Relaxed point defects in Ag2CuAsO4 (P1)

Each is one defect in a periodic cell, named by the atoms that it adds and removes. Nearby atoms may have rearranged, and its site needn't be the most stable one. Unless it was free, the lattice is the bulk crystal's, which may come from another functional.

One Ag vacancy (Ag15As8Cu8O32, charge -1), relaxed in r2SCAN:
63
Lattice="-0.7887 -10.0851 0.082 5.8938 0.6728 -8.5889 4.4969 4.4225 8.504" pbc="T T T"
Ag 5.111 -9.402 -8.488
As 5.425 -1.76 -6.533
As 5.008 -6.795 -6.431
O 4.109 -8.147 -5.895
O 4.502 -3.016 -5.856
O 6.169 -0.801 -5.324
O 5.64 -5.91 -5.139
Cu 4.492 -4.23 -4.379
Cu 4.872 0.796 -4.445
Ag 2.413 -7.219 -4.256
O 6.255 -3.604 -3.194
O 3.936 -0.303 -3.178
O 6.642 1.399 -3.233
O 3.509 -5.325 -3.131
As 2.275 -4.573 -2.182
As 7.263 -4.554 -2.205
As 2.708 0.462 -2.225
As 7.675 0.489 -2.23
Ag 4.32 -7.279 -1.97
Ag 4.715 -2.253 -1.993
O 1.806 -0.814 -1.558
O 6.81 -0.815 -1.567
O 1.392 -5.857 -1.509
O 6.36 -5.828 -1.532
O 3.018 -3.584 -1.001
O 7.995 -3.59 -0.995
O 3.455 1.42 -1.025
O 8.386 1.475 -1.029
Cu 1.706 -2.034 -0.085
Cu 6.71 -2.019 -0.082
Cu 7.096 3.044 -0.131
Cu 1.339 -7.079 -0.022
Ag 5.021 0.021 0.012
Ag -0.362 -5.048 0.094
Ag 4.547 -5.016 0.083
O 8.881 3.64 1.029
O 3.083 -6.516 1.071
O 0.73 -3.172 1.076
O 5.741 -3.134 1.138
O 3.5 -1.429 1.105
O 8.506 -1.413 1.074
O 6.162 1.921 1.114
O 0.376 -8.186 1.211
As 4.876 2.674 2.011
As 4.507 -2.383 2.099
Ag 6.512 -5.128 2.307
Ag 1.934 -0.075 2.293
Ag 6.946 -0.051 2.258
O 4.019 1.359 2.675
O 3.614 -3.649 2.777
O 4.806 -6.452 3.317
O 5.267 -1.399 3.279
Cu 3.96 0.189 4.176
Ag 7.261 2.247 4.204
Ag 1.468 -7.854 4.316
Cu 3.604 -4.843 4.264
Ag 1.895 -2.827 4.301
O 5.75 0.795 5.336
O 5.404 -4.25 5.372
O 3.042 -0.921 5.43
O 2.61 -5.988 5.451
Ag 4.186 2.148 6.536
Ag 3.823 -2.91 6.601

One Cu vacancy (Ag16As8Cu7O32, charge -1), loosely relaxed in r2SCAN:
63
Lattice="-0.7887 -10.0851 0.082 5.8938 0.6728 -8.5889 4.4969 4.4225 8.504" pbc="T T T"
As 5.039 -6.767 -6.466
As 5.392 -1.722 -6.499
O 4.535 -3.047 -5.867
O 4.149 -8.05 -5.792
O 5.775 -5.778 -5.283
O 6.127 -0.776 -5.282
Cu 4.48 -4.229 -4.366
Cu 4.855 0.833 -4.393
Ag 2.803 -2.219 -4.2
O 6.268 -3.593 -3.213
O 6.67 1.39 -3.234
O 3.523 -5.324 -3.117
O 3.918 -0.264 -3.144
As 2.288 -4.575 -2.16
As 7.253 -4.601 -2.234
As 7.686 0.446 -2.241
As 2.687 0.509 -2.198
Ag 4.31 -7.314 -1.968
Ag 4.719 -2.251 -2.01
O 1.789 -0.783 -1.553
O 6.806 -0.846 -1.575
O 1.435 -5.868 -1.467
O 6.246 -5.76 -1.471
O 3.014 -3.572 -0.981
O 7.99 -3.61 -1.035
O 3.461 1.423 -0.97
O 8.415 1.432 -1.049
Cu 6.694 -2.073 -0.094
Cu 1.694 -1.999 -0.089
Cu 7.095 3.025 -0.145
Cu 1.377 -7.095 -0.004
Ag -0.356 -5.052 0.049
Ag 9.573 -4.987 -0.008
Ag 5.029 -0.027 -0.02
Ag 4.56 -5.018 0.09
O 8.503 -1.431 1.035
O 6.145 1.834 1.028
O 8.849 3.649 1.043
O 0.739 -3.122 1.122
O 5.683 -3.13 1.143
O 3.467 -1.387 1.074
O 0.383 -8.213 1.194
O 3.15 -6.501 1.197
As 4.418 -2.39 2.084
As 4.988 2.62 2.059
Ag 1.627 -5.093 2.31
Ag 1.92 -0.081 2.333
Ag 6.936 -0.105 2.276
Ag 6.48 -5.036 2.366
O 4.066 1.347 2.71
O 3.516 -3.628 2.786
O 5.81 3.533 3.221
O 5.205 -1.413 3.258
Ag 6.845 -2.773 4.236
Cu 3.954 0.14 4.177
Ag 2.274 2.201 4.245
Ag 1.939 -2.942 4.278
O 2.521 -6.064 5.408
O 5.424 -4.151 5.441
O 3.031 -0.99 5.412
O 5.732 0.754 5.36
Ag 4.196 2.191 6.491
Ag 3.824 -2.974 6.6

One As vacancy (Ag16As7Cu8O32, charge -5), loosely relaxed in r2SCAN:
63
Lattice="-0.7887 -10.0851 0.082 5.8938 0.6728 -8.5889 4.4969 4.4225 8.504" pbc="T T T"
Ag 5.584 -4.346 -8.369
As 5.54 -1.745 -6.504
As 4.841 -6.842 -6.427
O 4.821 -3.162 -5.904
O 3.908 -8.126 -5.819
O 6.186 -0.772 -5.257
O 5.566 -5.927 -5.206
Cu 4.347 -4.281 -4.443
Cu 4.839 0.838 -4.375
Ag 2.276 -7.311 -4.114
O 6.264 -3.689 -3.254
O 3.435 -5.382 -3.17
O 6.699 1.427 -3.224
O 4.071 -0.162 -2.986
As 2.448 0.398 -2.546
Ag 4.63 -2.204 -2.251
As 2.219 -4.592 -2.207
As 7.235 -4.649 -2.236
As 7.616 0.475 -2.179
Ag 4.192 -7.471 -1.945
O 1.65 -0.876 -1.673
O 6.362 -5.945 -1.582
O 1.336 -5.765 -1.375
O 6.646 -0.686 -1.42
O 3.067 -3.565 -1.132
O 2.269 -8.749 -1.044
O 7.916 -3.677 -1.01
O 8.467 1.433 -1.032
Cu 6.622 -2.11 -0.187
Cu 1.858 -1.986 -0.139
Cu 7.089 3 -0.082
Ag 4.419 -5.281 0.072
Ag 4.695 1.475 0.448
Cu 1.508 -7.177 0.501
O 3.699 -1.527 0.822
O 5.745 -3.412 0.939
O 8.385 -1.443 1.048
O 9.034 3.625 1.013
O 0.088 -8.306 1.13
O 2.964 -6.315 1.245
O 0.933 -3.089 1.151
O 6.555 2.2 1.493
As 4.613 -2.488 1.863
Ag 6.66 0.062 1.949
Ag 1.995 -0.203 2.111
Ag 6.341 -5.505 2.339
Ag 1.496 -5.223 2.499
O 3.911 0.898 2.599
O 3.618 -3.61 2.678
O 5.486 -1.589 3.022
Ag 3.797 2.735 3.597
Ag 7.06 2.072 3.882
Cu 3.701 -0.062 4.126
Cu 3.746 -4.787 4.215
Ag 1.955 -2.848 4.291
O 6.271 4.125 4.314
O 5.693 0.707 5.258
O 2.675 -5.944 5.46
O 2.952 -1.079 5.547
O 5.089 -3.897 5.613
Ag 4.197 2.055 6.468
Ag 3.815 -2.834 7.098
Ag 4.541 4.354 8.376

One As vacancy (Ag16As7Cu8O32, charge -4, atomic moments summing to 1 μB), loosely relaxed in r2SCAN:
63
Lattice="-0.7887 -10.0851 0.082 5.8938 0.6728 -8.5889 4.4969 4.4225 8.504" pbc="T T T"
As 5.47 -1.654 -6.432
As 5.023 -6.8 -6.264
O 4.608 -2.945 -5.749
O 4.036 -8.056 -5.649
O 6.179 -0.662 -5.229
O 5.544 -5.767 -5.025
Cu 4.28 -4.162 -4.321
Ag 7.728 -2.197 -4.218
Cu 4.868 0.836 -4.205
Ag 2.336 -7.302 -4.125
O 3.408 -5.333 -3.076
O 6.723 1.37 -3.144
O 6.108 -3.478 -3.036
O 3.987 -0.149 -2.823
As 2.325 0.247 -2.451
As 2.129 -4.607 -2.154
As 7.187 -4.539 -2.234
As 7.68 0.464 -2.08
Ag 4.313 -7.352 -1.976
Ag 4.584 -2.132 -1.815
O 1.391 -0.991 -1.649
O 6.347 -5.849 -1.55
O 1.252 -5.873 -1.43
O 6.698 -0.655 -1.244
O 2.868 -3.547 -1.054
O 7.951 -3.675 -0.963
O 8.58 1.465 -1.047
O 2.758 0.994 -0.838
Cu 7.13 2.941 -0.178
Cu 2.125 -7.31 -0.127
Cu 6.675 -2.156 -0.056
Ag 4.507 -5.245 0.019
Cu 1.728 -1.959 -0.048
Ag 4.791 0.867 0.087
Ag -0.61 -9.895 0.201
Ag -0.265 -4.997 0.254
O 2.617 -5.86 0.941
O 3.602 -1.523 0.893
O 5.684 -3.378 1.08
O 8.595 -1.507 1.078
O 8.992 3.731 1.063
O 6.411 1.913 1.179
O 0.82 -3.086 1.253
O 0.43 -8.158 1.465
Ag 6.784 -0.212 1.867
As 4.496 -2.477 1.961
Ag 6.377 -5.534 2.272
Ag 3.401 -7.271 2.381
Ag 2.034 -0.097 2.387
Ag 1.409 -5.231 2.717
O 3.455 -3.575 2.796
O 4.065 0.806 2.782
O 5.329 -1.61 3.173
Ag 6.776 1.904 3.561
Cu 4.35 -4.936 3.738
Cu 3.876 -0.192 4.274
O 6.247 3.898 4.424
O 2.42 -5.703 5.182
O 5.582 0.6 5.255
Ag 4.189 2.402 5.285
O 5.229 -3.96 5.6
O 2.927 -1.177 5.61
Ag 3.815 -2.935 7.067

One interstitial O atom (Ag16As8Cu8O33, charge -2), loosely relaxed in r2SCAN:
65
Lattice="-0.7887 -10.0851 0.082 5.8938 0.6728 -8.5889 4.4969 4.4225 8.504" pbc="T T T"
As 4.966 -6.735 -6.453
As 5.52 -1.701 -6.48
O 4.109 -8.117 -5.935
O 4.704 -3.035 -5.827
O 6.26 -0.73 -5.287
O 5.582 -5.864 -5.15
Cu 4.88 0.868 -4.462
Ag 2.841 -2.268 -4.36
Cu 4.539 -4.243 -4.339
Ag 2.392 -7.212 -4.233
Ag 7.344 -7.164 -4.184
O 6.382 -3.635 -3.159
O 3.921 -0.24 -3.244
O 6.621 1.515 -3.233
O 3.527 -5.35 -3.124
As 2.622 0.409 -2.315
As 7.601 0.494 -2.273
As 2.272 -4.58 -2.221
Ag 4.7 -2.266 -2.104
As 7.284 -4.534 -2.016
Ag 4.268 -7.326 -1.774
O 1.81 -0.95 -1.717
O 6.652 -0.776 -1.664
O 1.374 -5.871 -1.572
O 6.238 -5.696 -1.339
O 2.451 -8.696 -0.996
O 2.992 -3.589 -1.029
O 8.309 1.41 -1.017
O 7.96 -3.463 -0.855
Cu 1.765 -2.009 -0.146
Cu 6.628 -1.893 -0.113
Ag 9.963 0.092 -0.078
Cu 1.344 -7.026 -0.031
Cu 7.084 3.062 -0.048
Ag -0.69 -10.035 0.068
Ag 4.996 0.252 0.074
Ag 4.526 -4.873 0.196
O 3.334 -6.735 0.691
O 9.011 3.622 0.993
O 0.852 -3.108 1.125
O 5.737 -3.025 1.142
O 3.493 -1.367 1.079
O 8.456 -1.343 1.076
O 0.349 -8.104 1.192
O 6.234 1.959 1.208
Ag 1.674 -5.015 1.926
As 4.477 -2.316 2.102
As 4.812 2.731 2.098
Ag 6.61 -5.039 2.169
Ag 6.903 0.012 2.258
Ag 1.992 0.065 2.294
O 4.271 1.146 2.54
O 3.606 -3.6 2.786
O 5.972 3.632 3.122
O 2.73 -6.473 3.167
O 5.252 -1.421 3.335
Cu 3.927 0.188 4.137
Cu 3.862 -5.317 4.298
Ag 1.992 -2.987 4.298
O 5.26 -4.306 5.324
O 5.749 0.772 5.291
O 2.967 -0.92 5.39
O 2.717 -6.017 5.881
Ag 4.177 2.01 6.581
Ag 3.778 -2.887 6.657

One interstitial O atom (Ag16As8Cu8O33, charge -1, atomic moments summing to 1 μB), loosely relaxed in r2SCAN:
65
Lattice="-0.7887 -10.0851 0.082 5.8938 0.6728 -8.5889 4.4969 4.4225 8.504" pbc="T T T"
As 5.497 -1.7 -6.484
As 4.963 -6.715 -6.444
O 4.119 -8.084 -5.877
O 4.631 -2.992 -5.811
O 6.221 -0.706 -5.301
O 5.623 -5.81 -5.182
Cu 4.866 0.86 -4.432
Cu 4.521 -4.23 -4.34
Ag 2.808 -2.247 -4.348
Ag 8.097 2.876 -4.277
Ag 2.362 -7.239 -4.19
O 6.399 -3.593 -3.191
O 3.914 -0.273 -3.23
O 6.628 1.505 -3.222
O 3.513 -5.342 -3.128
As 2.639 0.393 -2.281
As 7.624 0.505 -2.254
As 2.261 -4.568 -2.222
As 7.32 -4.471 -2.055
Ag 4.705 -2.274 -2.076
Ag 4.279 -7.293 -1.804
O 1.824 -0.948 -1.651
O 1.343 -5.843 -1.569
O 6.677 -0.747 -1.612
O 6.36 -5.728 -1.435
O 2.473 -8.668 -1.004
O 2.989 -3.591 -1.024
O 8.356 1.457 -1.038
O 7.959 -3.432 -0.852
Cu 1.753 -2.04 -0.102
Cu 6.607 -1.902 -0.095
Cu 7.12 3.093 -0.077
Cu 1.325 -7.007 -0.033
Ag 9.943 0.082 -0.048
Ag -0.686 -10.022 0.086
Ag 4.588 -4.908 0.078
Ag 4.923 0.168 0.083
O 3.283 -6.672 0.72
O 9.017 3.624 0.956
O 5.698 -3.052 1.13
O 3.448 -1.432 1.15
O 8.429 -1.339 1.094
O 6.216 1.98 1.127
O 0.332 -8.094 1.186
O 0.834 -3.144 1.158
Ag 1.618 -5.064 2.035
As 4.821 2.712 2.042
Ag 6.666 -4.995 2.111
As 4.459 -2.381 2.143
Ag 6.861 0.025 2.237
Ag 1.99 0.069 2.292
O 4.314 1.118 2.503
O 3.618 -3.669 2.863
O 5.976 3.685 3.029
O 2.769 -6.556 3.241
O 5.252 -1.457 3.344
Cu 3.947 0.16 4.112
Cu 3.939 -5.515 4.318
Ag 1.964 -2.898 4.253
O 5.24 -4.391 5.322
O 5.746 0.794 5.285
O 2.973 -0.916 5.391
O 2.8 -5.887 5.851
Ag 3.791 -2.876 6.636
Ag 4.172 2.065 6.551

One interstitial Ag atom (Ag17As8Cu8O32, charge +1), loosely relaxed in r2SCAN:
65
Lattice="-0.7887 -10.0851 0.082 5.8938 0.6728 -8.5889 4.4969 4.4225 8.504" pbc="T T T"
Ag 5.512 -4.485 -8.446
As 5.041 -6.838 -6.397
As 5.511 -1.79 -6.345
O 4.181 -8.16 -5.771
O 4.709 -3.158 -5.737
O 5.798 -5.899 -5.184
O 6.213 -0.788 -5.158
Ag 2.984 -2.166 -4.378
Cu 4.856 0.783 -4.358
Cu 4.516 -4.367 -4.27
Ag 8.072 2.771 -4.155
Ag 7.659 -2.248 -4.083
O 3.93 -0.329 -3.125
O 6.593 1.3 -3.098
O 3.566 -5.48 -3.035
O 6.168 -3.823 -3.001
As 2.296 -4.684 -2.173
As 7.575 0.281 -2.156
As 2.715 0.459 -2.18
As 7.311 -4.676 -2.091
Ag 4.335 -7.326 -1.853
Ag 4.64 -2.322 -1.908
O 6.766 -1.164 -1.758
O 6.704 -6.172 -1.526
O 1.333 -5.898 -1.484
O 1.819 -0.833 -1.52
O 2.97 -3.665 -0.978
O 3.447 1.398 -0.961
Ag 9.669 2.6 -0.963
O 7.993 -3.719 -0.856
O 8.045 1.039 -0.708
Cu 1.751 -2.057 -0.054
Cu 6.711 -2.114 -0.096
Cu 6.997 2.969 -0.059
Cu 1.342 -7.134 -0.022
Ag 5.101 -0.008 0.008
Ag 4.603 -5.017 0.081
Ag 0.086 0.018 0.119
O 3.526 -1.441 1.037
O 3.081 -6.508 1.145
O 0.392 -8.229 1.226
O 5.759 -3.173 1.19
O 0.855 -3.144 1.246
O 8.483 -1.477 1.154
O 6.119 1.87 1.188
O 8.915 3.529 1.2
As 4.491 -2.389 2.074
As 4.834 2.607 2.073
Ag 6.534 -5.157 2.347
Ag 1.965 -0.131 2.335
Ag 6.969 -0.116 2.348
Ag 1.534 -5.166 2.373
O 3.546 -3.658 2.69
O 3.941 1.313 2.716
O 5.195 -1.435 3.3
O 5.574 3.571 3.288
Cu 3.565 -4.734 4.211
Ag 6.868 -2.828 4.216
Cu 3.934 0.105 4.222
O 5.9 0.607 5.169
O 2.689 -5.863 5.444
O 5.401 -4.276 5.408
Ag 4.863 2.521 5.36
O 3.057 -0.942 5.551
Ag 3.795 -2.988 6.62

One interstitial Cu atom (Ag16As8Cu9O32, charge +1), loosely relaxed in r2SCAN:
65
Lattice="-0.7887 -10.0851 0.082 5.8938 0.6728 -8.5889 4.4969 4.4225 8.504" pbc="T T T"
Ag 5.458 -4.372 -8.453
Ag 5.845 0.626 -8.462
As 5.13 -6.88 -6.45
As 5.292 -1.858 -6.465
O 4.497 -3.308 -6.049
O 4.422 -8.331 -5.889
O 5.762 -5.896 -5.214
O 5.774 -1.081 -5.029
Cu 4.456 -4.3 -4.409
Cu 4.708 0.826 -4.411
Ag 2.827 -2.173 -4.324
Ag 7.744 -2.191 -4.275
O 6.239 -3.626 -3.19
O 6.662 1.371 -3.177
O 3.503 -5.348 -3.112
O 3.839 -0.24 -3.133
As 7.284 -4.571 -2.233
As 2.253 -4.533 -2.227
As 2.549 0.435 -2.206
As 7.756 0.486 -2.212
Ag 4.72 -2.236 -2.06
Ag 4.258 -7.359 -1.974
O 6.41 -5.9 -1.635
O 1.304 -5.787 -1.577
O 1.671 -0.897 -1.635
O 6.957 -0.884 -1.596
O 8.011 -3.652 -0.988
O 2.976 -3.559 -1.022
O 8.447 1.479 -1.01
O 3.267 1.302 -0.902
Ag 5.227 0.111 -0.223
Cu 7.105 3.057 -0.21
Cu 1.36 -6.92 -0.091
Ag 4.627 -4.982 -0.113
Cu 6.753 -2.058 -0.104
Cu 1.669 -2.023 -0.072
O 3.502 -1.32 0.979
O 6.194 1.95 1.035
O 3.16 -6.411 1.074
O 5.688 -3.096 1.08
O 8.554 -1.6 1.063
Cu 2.612 0.431 1.06
O 8.806 3.579 1.094
O 0.572 -8.132 1.166
O 0.773 -3.087 1.239
As 4.473 -2.296 2.016
As 4.955 2.707 1.972
Ag 6.949 -0.106 2.16
Ag 1.547 -5.128 2.299
Ag 6.512 -4.991 2.26
O 4.037 1.38 2.547
O 3.558 -3.55 2.701
O 5.247 -1.342 3.201
Ag 1.541 -0.219 3.189
O 4.881 -6.444 3.291
Cu 3.6 -4.831 4.147
Cu 4.003 0.233 4.091
Ag 6.811 -2.747 4.271
Ag 1.563 -7.805 4.371
O 5.776 0.821 5.235
O 2.641 -5.946 5.388
O 5.305 -4.214 5.4
O 3.11 -0.868 5.395
Ag 4.2 2.135 6.513
Ag 3.748 -2.878 6.607

One interstitial As atom (Ag16As9Cu8O32, charge +3), loosely relaxed in r2SCAN:
65
Lattice="-0.7887 -10.0851 0.082 5.8938 0.6728 -8.5889 4.4969 4.4225 8.504" pbc="T T T"
As 5.032 -6.74 -6.495
As 5.406 -1.772 -6.543
O 4.086 -8.017 -5.847
O 4.481 -3.011 -5.842
O 6.012 -0.687 -5.373
O 5.696 -5.805 -5.234
Cu 4.489 -4.25 -4.359
Cu 4.888 0.852 -4.404
Ag 2.637 -6.94 -4.291
Ag 2.784 -2.353 -4.19
Ag 7.475 -2.025 -4.164
O 6.625 1.437 -3.34
O 3.941 -0.362 -3.21
O 6.144 -3.599 -3.141
O 3.553 -5.271 -3.019
As 7.6 0.491 -2.306
As 7.139 -4.576 -2.166
As 2.776 0.309 -2.153
As 2.24 -4.597 -2.111
Ag 4.294 -7.348 -1.973
Ag 4.624 -2.305 -1.846
O 6.652 -0.792 -1.719
O 1.373 -5.952 -1.551
O 6.287 -5.92 -1.582
O 1.824 -0.933 -1.527
O 8.28 1.438 -1.066
O 2.591 -8.665 -0.948
O 2.942 -3.66 -0.863
O 7.892 -3.648 -0.933
Cu 6.685 -1.824 -0.171
Cu 7.068 2.987 -0.163
Ag -0.608 -9.993 -0.006
Cu 1.301 -7.074 -0.04
Ag 4.547 -5.056 -0.025
Cu 1.741 -2.1 -0.009
Ag 4.907 0.058 0.136
O 9.022 3.463 0.749
O 8.55 -1.397 0.961
O 5.79 -2.918 1.084
O 0.423 -8.186 1.228
Ag 7.083 -4.768 1.164
O 0.827 -3.221 1.24
O 6.181 1.985 1.184
O 3.122 -6.375 1.288
O 3.314 -1.596 1.4
As 4.93 2.704 2.1
As 4.629 -2.284 2.175
Ag 7.033 -0.022 2.167
Ag 1.439 -5.131 2.319
Ag 1.907 -0.015 2.432
O 4.094 1.445 2.831
O 4.282 -3.855 3.021
O 5.344 -1.333 3.383
O 5.707 3.666 3.406
As 5.875 -4.826 3.473
Ag 1.467 -7.842 4.345
Cu 3.177 -4.74 4.27
Cu 3.984 0.186 4.266
O 5.413 -4.519 5.271
O 2.972 -0.972 5.397
O 5.717 0.788 5.427
O 2.491 -5.959 5.459
Ag 3.712 -2.927 6.61
Ag 4.135 2.12 6.623
Ag 4.101 -0.557 8.448

O in place of one Ag atom (Ag15As8Cu8O33, charge -1), loosely relaxed in r2SCAN:
64
Lattice="-0.7887 -10.0851 0.082 5.8938 0.6728 -8.5889 4.4969 4.4225 8.504" pbc="T T T"
As 5.499 -1.559 -6.742
As 5.026 -6.756 -6.496
O 4.802 -3.042 -5.974
O 4.11 -8.013 -5.821
O 6.163 -0.725 -5.382
O 5.706 -5.804 -5.237
Cu 4.565 -4.14 -4.459
Ag 2.953 -2.105 -4.516
Cu 4.892 0.869 -4.446
Ag 7.674 -2.12 -4.321
Ag 7.332 -7.136 -4.227
Ag 2.327 -7.212 -4.116
O 6.256 -3.605 -3.158
O 3.965 -0.231 -3.217
O 6.641 1.46 -3.217
O 3.617 -5.18 -3.131
As 2.279 -4.551 -2.246
As 2.679 0.361 -2.212
As 7.663 0.514 -2.233
As 7.27 -4.509 -2.112
Ag 4.689 -2.234 -2.064
Ag 4.266 -7.287 -1.94
O 1.493 -5.957 -1.69
O 2.027 -1.114 -1.679
O 6.766 -0.766 -1.569
O 6.339 -5.787 -1.482
O 7.967 -3.498 -0.953
O 3.364 1.353 -0.999
O 8.402 1.489 -1.039
O 2.906 -3.617 -0.932
Cu 1.309 -7.04 -0.122
Cu 1.696 -2.246 -0.134
Cu 6.7 -2.001 -0.099
Cu 7.097 3.033 -0.11
Ag 4.591 -4.997 0.048
Ag 4.952 -0.038 0.005
O 0.314 -1.22 0.476
O 8.492 -1.373 1.047
O 6.016 1.879 1.02
O 3.064 -6.423 1.14
O 0.888 -3.369 1.15
O 5.718 -3.095 1.128
O 0.425 -8.083 1.186
O 3.452 -1.439 1.166
O 8.44 3.481 1.353
As 4.851 2.669 2.025
As 4.522 -2.338 2.126
Ag 7.035 0.066 2.213
Ag 1.872 0.041 2.288
Ag 6.481 -4.944 2.404
Ag 1.531 -5.112 2.46
O 3.939 1.396 2.687
O 3.692 -3.642 2.832
O 5.609 3.59 3.243
O 5.312 -1.352 3.278
Cu 3.942 0.203 4.18
Cu 3.54 -4.858 4.282
O 5.774 0.821 5.274
O 5.307 -4.365 5.447
O 3.011 -0.925 5.422
O 2.595 -5.956 5.517
Ag 4.206 2.182 6.468
Ag 3.752 -2.921 6.624
Ag 4.107 -0.618 8.529

O in place of one Ag atom (Ag15As8Cu8O33, charge -2, atomic moments summing to 1 μB), loosely relaxed in r2SCAN:
64
Lattice="-0.7887 -10.0851 0.082 5.8938 0.6728 -8.5889 4.4969 4.4225 8.504" pbc="T T T"
Ag 5.463 -4.344 -8.45
O 6.064 -0.472 -7.953
As 5.599 -1.666 -6.68
As 4.969 -6.828 -6.484
O 4.069 -8.169 -5.955
O 5.308 -3.249 -5.775
O 6.226 -0.774 -5.313
O 5.543 -6.004 -5.104
Ag 3.016 -2.078 -4.583
Cu 4.903 0.813 -4.485
Cu 4.521 -4.19 -4.416
Ag 7.684 -2.2 -4.257
Ag 2.427 -7.203 -4.248
O 3.523 -5.21 -3.153
O 3.941 -0.223 -3.204
O 6.645 1.478 -3.21
O 6.243 -3.664 -3.059
As 2.241 -4.478 -2.256
As 2.655 0.462 -2.258
As 7.672 0.528 -2.238
As 7.324 -4.517 -2.054
Ag 4.7 -2.191 -2.113
Ag 4.299 -7.239 -1.977
O 1.834 -0.878 -1.661
O 1.415 -5.813 -1.606
O 6.77 -0.744 -1.567
O 6.439 -5.812 -1.39
O 2.587 -8.63 -0.979
O 2.954 -3.496 -1.035
O 8.405 1.491 -1.033
O 8.028 -3.478 -0.921
Cu 1.283 -6.995 -0.107
Cu 1.658 -2.083 -0.139
Cu 6.692 -1.981 -0.11
Cu 7.105 3.016 -0.051
Ag 4.501 -5.005 -0.018
Ag 4.918 -0.017 -0.05
O 5.951 1.864 1.005
O 0.966 -3.365 1.063
O 5.715 -3.098 1.099
O 3.478 -1.414 1.133
O 8.444 -1.391 1.101
O 0.406 -8.057 1.19
O 3.024 -6.409 1.159
O 8.377 3.033 1.69
Ag 6.625 -5.042 1.951
As 4.826 2.683 2.032
As 4.518 -2.341 2.103
Ag 1.832 0.027 2.229
Ag 7.059 0.124 2.253
Ag 1.461 -5.187 2.494
O 3.904 1.41 2.683
O 3.673 -3.636 2.787
O 4.811 -6.474 3.306
O 5.31 -1.36 3.257
Cu 3.564 -4.861 4.241
Cu 3.934 0.207 4.167
Ag 1.47 -7.778 4.338
O 5.741 0.874 5.242
O 5.365 -4.228 5.343
O 3.008 -0.915 5.411
O 2.632 -5.931 5.531
Ag 4.189 2.196 6.496
Ag 3.782 -2.897 6.606

O in place of one Cu atom (Ag16As8Cu7O33, charge -1), loosely relaxed in r2SCAN:
64
Lattice="-0.7887 -10.0851 0.082 5.8938 0.6728 -8.5889 4.4969 4.4225 8.504" pbc="T T T"
As 4.946 -6.861 -6.479
As 5.367 -1.75 -6.506
O 4.032 -8.159 -5.874
O 4.526 -3.086 -5.873
O 6.043 -0.776 -5.277
O 5.591 -5.932 -5.203
Cu 4.85 0.821 -4.39
Cu 4.469 -4.235 -4.346
Ag 2.392 -7.214 -4.182
Ag 2.805 -2.214 -4.189
Ag 7.773 -1.82 -4.033
O 6.277 -3.628 -3.265
O 6.723 1.472 -3.252
O 3.509 -5.331 -3.093
O 3.938 -0.271 -3.112
As 7.244 -4.594 -2.238
As 2.7 0.493 -2.17
As 7.716 0.578 -2.197
As 2.293 -4.577 -2.122
Ag 4.324 -7.306 -1.951
Ag 4.741 -2.279 -2.045
O 6.849 -0.805 -1.707
O 1.807 -0.788 -1.51
O 1.441 -5.855 -1.401
O 6.198 -5.67 -1.404
O 8.017 -3.565 -1.09
O 3.034 -3.557 -0.967
O 3.468 1.422 -0.949
O 8.345 1.5 -0.918
Cu 6.76 -1.974 -0.227
Cu 1.687 -2.019 -0.067
Cu 7.076 3.067 -0.129
Cu 1.349 -7.126 0.047
Ag 9.525 -5.026 -0.018
Ag 5.006 -0.051 -0.024
Ag -0.363 -5.045 0.065
Ag 4.523 -5.02 0.132
O 8.496 -1.447 1.015
O 6.151 1.813 1.01
O 0.7 -3.134 1.104
O 5.884 -3.021 1.07
O 8.815 3.633 1.058
O 0.341 -8.271 1.221
O 3.134 -6.564 1.164
O 3.444 -1.507 1.157
As 4.614 -2.365 2.022
As 4.966 2.566 2.029
Ag 6.972 -0.073 2.261
Ag 1.399 -5.388 2.364
Ag 6.45 -5.12 2.406
Ag 1.906 -0.14 2.399
O 4.1 -3.945 2.573
O 4.065 1.241 2.617
O 2.76 -3.93 3.236
O 5.743 3.445 3.242
O 5.25 -1.446 3.304
Ag 1.549 -7.836 4.233
Cu 3.989 0.182 4.171
O 5.751 0.762 5.392
O 2.507 -6.159 5.496
O 5.436 -4.181 5.456
O 3.191 -0.775 5.589
Ag 4.218 2.153 6.548
Ag 3.861 -2.96 6.605

O in place of one Cu atom (Ag16As8Cu7O33, charge -2, atomic moments summing to 1 μB), loosely relaxed in r2SCAN:
64
Lattice="-0.7887 -10.0851 0.082 5.8938 0.6728 -8.5889 4.4969 4.4225 8.504" pbc="T T T"
As 5.372 -1.795 -6.697
As 5.059 -6.811 -6.526
O 4.179 -8.188 -6.031
O 4.501 -3.086 -6.021
O 6.024 -0.772 -5.481
O 5.606 -5.919 -5.207
Cu 4.813 0.821 -4.562
Cu 4.474 -4.251 -4.484
Ag 8.022 2.781 -4.373
Ag 2.828 -2.22 -4.292
Ag 7.343 -2.015 -4.302
O 3.381 -5.311 -3.28
O 3.956 -0.272 -3.252
O 6.618 1.211 -3.291
O 5.924 -3.788 -3.092
Ag 4.322 -7.254 -2.256
As 7.674 0.361 -2.261
As 7.214 -4.565 -2.245
As 2.258 -4.539 -2.229
As 2.817 0.551 -2.239
Ag 4.7 -2.189 -2.026
O 6.143 -5.919 -1.667
O 6.879 -1.016 -1.655
O 1.859 -0.686 -1.573
O 1.433 -5.818 -1.489
O 3.035 -3.561 -1.063
O 8.232 1.339 -0.981
O 3.637 1.456 -1.048
O 7.6 -3.97 -0.666
Cu 7.04 2.992 -0.298
Ag 4.6 -5.018 -0.102
Cu 6.698 -2.131 -0.104
Cu 1.741 -1.964 -0.148
Ag 5.111 -0.049 -0.062
Cu 1.453 -7.038 -0.012
Ag -0.328 -5.025 0.024
O 8.853 3.569 0.829
O 8.564 -1.468 0.942
O 0.755 -3.145 0.972
O 3.462 -1.313 1.039
O 6.171 1.832 0.999
O 3.171 -6.46 1.084
O 5.615 -3.09 1.148
O 0.495 -8.17 1.194
As 4.96 2.634 1.928
Ag 6.592 -5.032 1.966
As 4.372 -2.323 2.086
Ag 6.969 -0.154 2.182
Ag 1.915 -0.072 2.29
O 4.06 1.417 2.689
O 3.414 -3.485 2.804
O 5.852 3.578 3.06
O 5.213 -1.323 3.212
Ag 6.877 -2.762 4.028
Cu 3.95 0.207 4.158
Ag 3.731 -5.21 4.305
O 5.566 -4.087 5.408
O 5.705 0.861 5.353
O 3.143 -0.898 5.466
O 2.402 -6.45 5.634
O 2.526 -4.014 5.565
Ag 4.157 1.979 6.759
Ag 3.906 -2.921 6.886
Ag 3.724 -5.558 8.412
